Relaxed crystal structures

HfZr2TiO8 (P-1), relaxed in r2SCAN:
{"group": "P-1", "cell": {"a": 9.885, "b": 5.182, "c": 5.016, "alpha": 90.2, "beta": 90.71, "gamma": 90.15}, "sites": [["Ti", "2i", 0.8886, 0.0365, 0.2495], ["Hf", "2i", 0.6195, 0.9682, 0.7546], ["Zr", "2i", 0.1113, 0.5421, 0.2504], ["Zr", "2i", 0.3803, 0.4692, 0.7429], ["O", "2i", 0.7983, 0.3621, 0.1368], ["O", "2i", 0.707, 0.6164, 0.6436], ["O", "2i", 0.2087, 0.8793, 0.3907], ["O", "2i", 0.2765, 0.1233, 0.8635], ["O", "2i", 0.973, 0.7487, 0.497], ["O", "2i", 0.5208, 0.2573, 0.996], ["O", "2i", 0.0232, 0.2254, 0.0013], ["O", "2i", 0.4787, 0.7636, 0.5024]]}

ScZr2TaO8 (P-1), relaxed in r2SCAN:
{"group": "P-1", "cell": {"a": 9.937, "b": 5.218, "c": 5.032, "alpha": 90.33, "beta": 90.77, "gamma": 89.68}, "sites": [["Ta", "2i", 0.891, 0.04, 0.2535], ["Zr", "2i", 0.6209, 0.9649, 0.7517], ["Sc", "2i", 0.1143, 0.5377, 0.2479], ["Zr", "2i", 0.3823, 0.4703, 0.7412], ["O", "2i", 0.7953, 0.3565, 0.1349], ["O", "2i", 0.7076, 0.6172, 0.6364], ["O", "2i", 0.2071, 0.8822, 0.3949], ["O", "2i", 0.2763, 0.1288, 0.8613], ["O", "2i", 0.9742, 0.7527, 0.498], ["O", "2i", 0.5196, 0.2579, 0.9965], ["O", "2i", 0.0232, 0.2244, 0.0015], ["O", "2i", 0.4774, 0.7632, 0.5026]]}

ZnZr2WO8 (P-1), relaxed in r2SCAN:
{"group": "P-1", "cell": {"a": 10.001, "b": 5.341, "c": 5.163, "alpha": 90.7, "beta": 84.69, "gamma": 89.62}, "sites": [["W", "2i", 0.8776, 0.094, 0.1927], ["Zr", "2i", 0.616, 0.9516, 0.7309], ["Zn", "2i", 0.1349, 0.5488, 0.3175], ["Zr", "2i", 0.3828, 0.4563, 0.7672], ["O", "2i", 0.7771, 0.3518, 0.0356], ["O", "2i", 0.7077, 0.6238, 0.5647], ["O", "2i", 0.2136, 0.9072, 0.4822], ["O", "2i", 0.268, 0.1293, 0.9383], ["O", "2i", 1.0147, 0.6767, 0.675], ["O", "2i", 0.5141, 0.2573, 0.9954], ["O", "2i", -0.0037, 0.1604, -0.1627], ["O", "2i", 0.4731, 0.7656, 0.5066]]}

ZnZrTa2O8 (P-1), relaxed in r2SCAN:
{"group": "P-1", "cell": {"a": 9.929, "b": 5.195, "c": 4.952, "alpha": 90.89, "beta": 89.41, "gamma": 87.39}, "sites": [["Ta", "2i", 0.8945, 0.0331, 0.2476], ["Ta", "2i", 0.6197, 0.9533, 0.7472], ["Zn", "2i", 0.1175, 0.507, 0.2449], ["Zr", "2i", 0.3752, 0.4739, 0.7516], ["O", "2i", 0.8015, 0.3557, 0.1213], ["O", "2i", 0.7007, 0.6077, 0.6356], ["O", "2i", 0.2319, 0.9177, 0.419], ["O", "2i", 0.2883, 0.127, 0.8906], ["O", "2i", 0.9987, 0.7602, 0.4515], ["O", "2i", 0.5261, 0.2521, 0.9912], ["O", "2i", 0.0484, 0.1963, 0.06], ["O", "2i", 0.4821, 0.7752, 0.5046]]}

ZnHf2Zr3Ta2O16 (P1), relaxed in r2SCAN:
{"group": "P1", "cell": {"a": 9.924, "b": 5.225, "c": 5.022, "alpha": 90.07, "beta": 90.64, "gamma": 89.82}, "sites": [["Ta", "1a", 0.893, 0.038, 0.252], ["Ta", "1a", 0.1143, 0.9527, 0.7428], ["Hf", "1a", 0.6161, 0.9729, 0.7511], ["Hf", "1a", 0.3767, 0.0437, 0.2455], ["Zn", "1a", 0.1248, 0.5343, 0.2419], ["Zr", "1a", 0.8882, 0.4685, 0.7515], ["Zr", "1a", 0.3808, 0.4738, 0.7342], ["Zr", "1a", 0.6151, 0.5353, 0.253], ["O", "1a", 0.7937, 0.3631, 0.1285], ["O", "1a", 0.2049, 0.6434, 0.8542], ["O", "1a", 0.7073, 0.6256, 0.6366], ["O", "1a", 0.2961, 0.3877, 0.3609], ["O", "1a", 0.2044, 0.8954, 0.3935], ["O", "1a", 0.7867, 0.1331, 0.6035], ["O", "1a", 0.2775, 0.1322, 0.8654], ["O", "1a", 0.7238, 0.8782, 0.1312], ["O", "1a", 0.9643, 0.7783, 0.5187], ["O", "1a", 0.0202, 0.2675, 0.4901], ["O", "1a", 0.5203, 0.2618, 0.9927], ["O", "1a", 0.4792, 0.749, -0.0001], ["O", "1a", 0.0164, 0.2074, -0.0152], ["O", "1a", 0.9808, 0.7573, 1.018], ["O", "1a", 0.478, 0.7727, 0.4986], ["O", "1a", 0.5228, 0.2417, 0.494]]}

ZnHf2Zr3Ta2O16 (P21), relaxed in r2SCAN:
{"group": "P2_1", "cell": {"a": 10.07, "b": 9.929, "c": 5.204, "beta": 90.1}, "sites": [["Ta", "2a", 0.1265, 0.888, 0.777], ["Hf", "2a", 0.6351, 0.8737, 0.7825], ["Ta", "2a", 0.3705, 0.1054, 0.712], ["Zr", "2a", 0.8747, 0.1096, 0.7129], ["Zn", "2a", 0.1172, 0.1177, 0.2759], ["Zr", "2a", 0.6253, 0.11, 0.2848], ["Hf", "2a", 0.3737, 0.8788, 0.2137], ["Zr", "2a", 0.8808, 0.8728, 0.2092], ["O", "2a", 0.0723, 0.7874, 0.1069], ["O", "2a", 0.5639, 0.7712, 0.1198], ["O", "2a", 0.4314, 0.1986, 0.3876], ["O", "2a", 0.9237, 0.2219, 0.3835], ["O", "2a", 0.1996, 0.1997, 0.6423], ["O", "2a", 0.6801, 0.2002, 0.6321], ["O", "2a", 0.3096, 0.7848, 0.8718], ["O", "2a", 0.8162, 0.7867, 0.8677], ["O", "2a", 0.2548, 0.9621, 0.5072], ["O", "2a", 0.7505, 0.9696, 0.4866], ["O", "2a", 0.2545, 0.0156, -0.0016], ["O", "2a", 0.7521, 0.0158, 0.0119], ["O", "2a", 0.0046, 0.0139, 0.9732], ["O", "2a", 0.4999, 0.0123, 0.9816], ["O", "2a", 0.4979, 0.9697, 0.5128], ["O", "2a", 1.006, 0.9762, 0.506]]}

CuHfZr3Ta3O16 (P1), relaxed in r2SCAN:
{"group": "P1", "cell": {"a": 9.963, "b": 5.196, "c": 5.016, "alpha": 90.43, "beta": 90.64, "gamma": 89.51}, "sites": [["Ta", "1a", 0.893, 0.038, 0.252], ["Ta", "1a", 0.1186, 0.9539, 0.739], ["Zr", "1a", 0.6198, 0.985, 0.7608], ["Hf", "1a", 0.3787, 0.0541, 0.2531], ["Cu", "1a", 0.1308, 0.5278, 0.2389], ["Ta", "1a", 0.8919, 0.4735, 0.7527], ["Zr", "1a", 0.3801, 0.4804, 0.741], ["Zr", "1a", 0.6156, 0.5394, 0.258], ["O", "1a", 0.7916, 0.3673, 0.1041], ["O", "1a", 0.2039, 0.6528, 0.8591], ["O", "1a", 0.7207, 0.6306, 0.6475], ["O", "1a", 0.3053, 0.4014, 0.3723], ["O", "1a", 0.2028, 0.9246, 0.3972], ["O", "1a", 0.7887, 0.1537, 0.6041], ["O", "1a", 0.2779, 0.1408, 0.875], ["O", "1a", 0.7211, 0.8873, 0.1526], ["O", "1a", 0.9618, 0.7819, 0.521], ["O", "1a", 0.0108, 0.2899, 0.49], ["O", "1a", 0.5197, 0.268, 1.0018], ["O", "1a", 0.4821, 0.755, 0.0082], ["O", "1a", 0.0095, 0.2044, -0.027], ["O", "1a", 0.9655, 0.7473, 1.0057], ["O", "1a", 0.4839, 0.7817, 0.5092], ["O", "1a", 0.529, 0.253, 0.5036]]}

GaZr2TaO8 (P-1), relaxed in r2SCAN:
{"group": "P-1", "cell": {"a": 9.996, "b": 5.143, "c": 5.139, "alpha": 88.69, "beta": 85.3, "gamma": 87.24}, "sites": [["Ta", "2i", 0.8753, 0.0041, 0.2097], ["Zr", "2i", 0.616, 0.9599, 0.7314], ["Ga", "2i", 0.1178, 0.4819, 0.2835], ["Zr", "2i", 0.3745, 0.4898, 0.7654], ["O", "2i", 0.7996, 0.3466, 0.0313], ["O", "2i", 0.7159, 0.6185, 0.5929], ["O", "2i", 0.2173, 0.8786, 0.48], ["O", "2i", 0.2873, 0.142, 0.9121], ["O", "2i", 0.9629, 0.6984, 0.3639], ["O", "2i", 0.5206, 0.26, 0.9961], ["O", "2i", 0.0457, 0.1768, 0.1371], ["O", "2i", 0.4833, 0.7586, 0.5022]]}

InZr2TaO8 (P-1), relaxed in r2SCAN:
{"group": "P-1", "cell": {"a": 10.002, "b": 5.262, "c": 5.063, "alpha": 90.43, "beta": 90.56, "gamma": 89.67}, "sites": [["Ta", "2i", 0.8882, 0.0352, 0.2563], ["Zr", "2i", 0.619, 0.9646, 0.7516], ["In", "2i", 0.1169, 0.5318, 0.2423], ["Zr", "2i", 0.3844, 0.4705, 0.7414], ["O", "2i", 0.7924, 0.3532, 0.1468], ["O", "2i", 0.7006, 0.616, 0.6351], ["O", "2i", 0.209, 0.8942, 0.3957], ["O", "2i", 0.2756, 0.1336, 0.8651], ["O", "2i", 0.9756, 0.7571, 0.4963], ["O", "2i", 0.52, 0.2576, 0.996], ["O", "2i", 0.0208, 0.2211, 0.0027], ["O", "2i", 0.4768, 0.7649, 0.5029]]}

HgHf2Zr3Ta2O16 (P1), relaxed in r2SCAN:
{"group": "P1", "cell": {"a": 10.015, "b": 5.292, "c": 5.07, "alpha": 90.39, "beta": 90.11, "gamma": 89.58}, "sites": [["Ta", "1a", 0.889, 0.038, 0.254], ["Ta", "1a", 0.1146, 0.9741, 0.7355], ["Hf", "1a", 0.6188, 0.9779, 0.7551], ["Hf", "1a", 0.3861, 0.0527, 0.2495], ["Hg", "1a", 0.1302, 0.5346, 0.2396], ["Zr", "1a", 0.8855, 0.475, 0.7555], ["Zr", "1a", 0.3867, 0.48, 0.7428], ["Zr", "1a", 0.6143, 0.5396, 0.2597], ["O", "1a", 0.7916, 0.3693, 0.1343], ["O", "1a", 0.2101, 0.6657, 0.8103], ["O", "1a", 0.7086, 0.6307, 0.6388], ["O", "1a", 0.3227, 0.4106, 0.3594], ["O", "1a", 0.2094, 0.9526, 0.3941], ["O", "1a", 0.7853, 0.1354, 0.6067], ["O", "1a", 0.2753, 0.1529, 0.8749], ["O", "1a", 0.723, 0.8821, 0.1362], ["O", "1a", 0.9655, 0.7834, 0.509], ["O", "1a", 0.013, 0.2598, 0.5054], ["O", "1a", 0.5242, 0.2651, 0.9978], ["O", "1a", 0.4812, 0.7542, 0.005], ["O", "1a", 0.0095, 0.208, 0.9878], ["O", "1a", 0.9758, 0.7692, -0.0001], ["O", "1a", 0.4822, 0.786, 0.506], ["O", "1a", 0.5299, 0.2476, 0.5034]]}

GaHf3Zr3TaO16 (P1), relaxed in r2SCAN:
{"group": "P1", "cell": {"a": 10.004, "b": 5.23, "c": 5.046, "alpha": 89.56, "beta": 89.78, "gamma": 90.82}, "sites": [["Hf", "1a", 0.893, 0.038, 0.252], ["Ta", "1a", 0.1193, 0.9267, 0.763], ["Hf", "1a", 0.6196, 0.9645, 0.7436], ["Hf", "1a", 0.3829, 0.0284, 0.2429], ["Ga", "1a", 0.1343, 0.5312, 0.2457], ["Zr", "1a", 0.8884, 0.4676, 0.7467], ["Zr", "1a", 0.388, 0.4596, 0.7339], ["Zr", "1a", 0.6217, 0.5314, 0.2413], ["O", "1a", 0.7911, 0.3655, 0.1057], ["O", "1a", 0.2144, 0.6223, 0.8855], ["O", "1a", 0.7116, 0.6308, 0.6111], ["O", "1a", 0.2919, 0.3645, 0.3592], ["O", "1a", 0.2076, 0.8559, 0.4012], ["O", "1a", 0.7845, 0.1456, 0.5981], ["O", "1a", 0.2832, 0.1157, 0.865], ["O", "1a", 0.7218, 0.8679, 0.1018], ["O", "1a", 0.9678, 0.7993, 0.555], ["O", "1a", 0.0227, 0.311, 0.4577], ["O", "1a", 0.5208, 0.2517, 0.9882], ["O", "1a", 0.4796, 0.7361, -0.0052], ["O", "1a", 0.0191, 0.1906, -0.0469], ["O", "1a", 0.998, 0.7251, 1.0439], ["O", "1a", 0.4792, 0.7602, 0.4931], ["O", "1a", 0.5208, 0.2333, 0.4884]]}

ZnHf2Zr3Ta2O16 (P-1), relaxed in r2SCAN:
{"group": "P-1", "cell": {"a": 19.888, "b": 5.225, "c": 5.024, "alpha": 90.28, "beta": 90.56, "gamma": 89.95}, "sites": [["Ta", "2i", 0.197, 0.0311, 0.2547], ["Ta", "2i", 0.3085, 0.9414, 0.7462], ["Zn", "2i", 0.3131, 0.5262, 0.245], ["Zr", "2i", 0.1941, 0.4633, 0.7547], ["Hf", "2i", 0.059, 0.9673, 0.7539], ["Hf", "2i", 0.0589, 0.5288, 0.258], ["Zr", "2i", 0.4388, 0.0376, 0.2496], ["Zr", "2i", 0.4426, 0.4659, 0.7404], ["O", "2i", 0.1451, 0.3529, 0.1273], ["O", "2i", 0.3531, 0.6371, 0.8596], ["O", "2i", 0.1036, 0.6198, 0.6346], ["O", "2i", 0.3982, 0.3811, 0.3666], ["O", "2i", 0.3502, 0.8892, 0.3955], ["O", "2i", 0.142, 0.1298, 0.6024], ["O", "2i", 0.388, 0.1295, 0.8657], ["O", "2i", 0.1114, 0.8681, 0.1323], ["O", "2i", 0.2305, 0.7798, 0.5294], ["O", "2i", 0.2583, 0.2694, 0.4846], ["O", "2i", 0.0097, 0.2593, 0.9954], ["O", "2i", 0.4897, 0.7435, 0.0021], ["O", "2i", 0.2565, 0.1957, 0.9802], ["O", "2i", 0.2405, 0.7444, 0.0281], ["O", "2i", 0.4876, 0.7652, 0.502], ["O", "2i", 0.0103, 0.2374, 0.497]]}
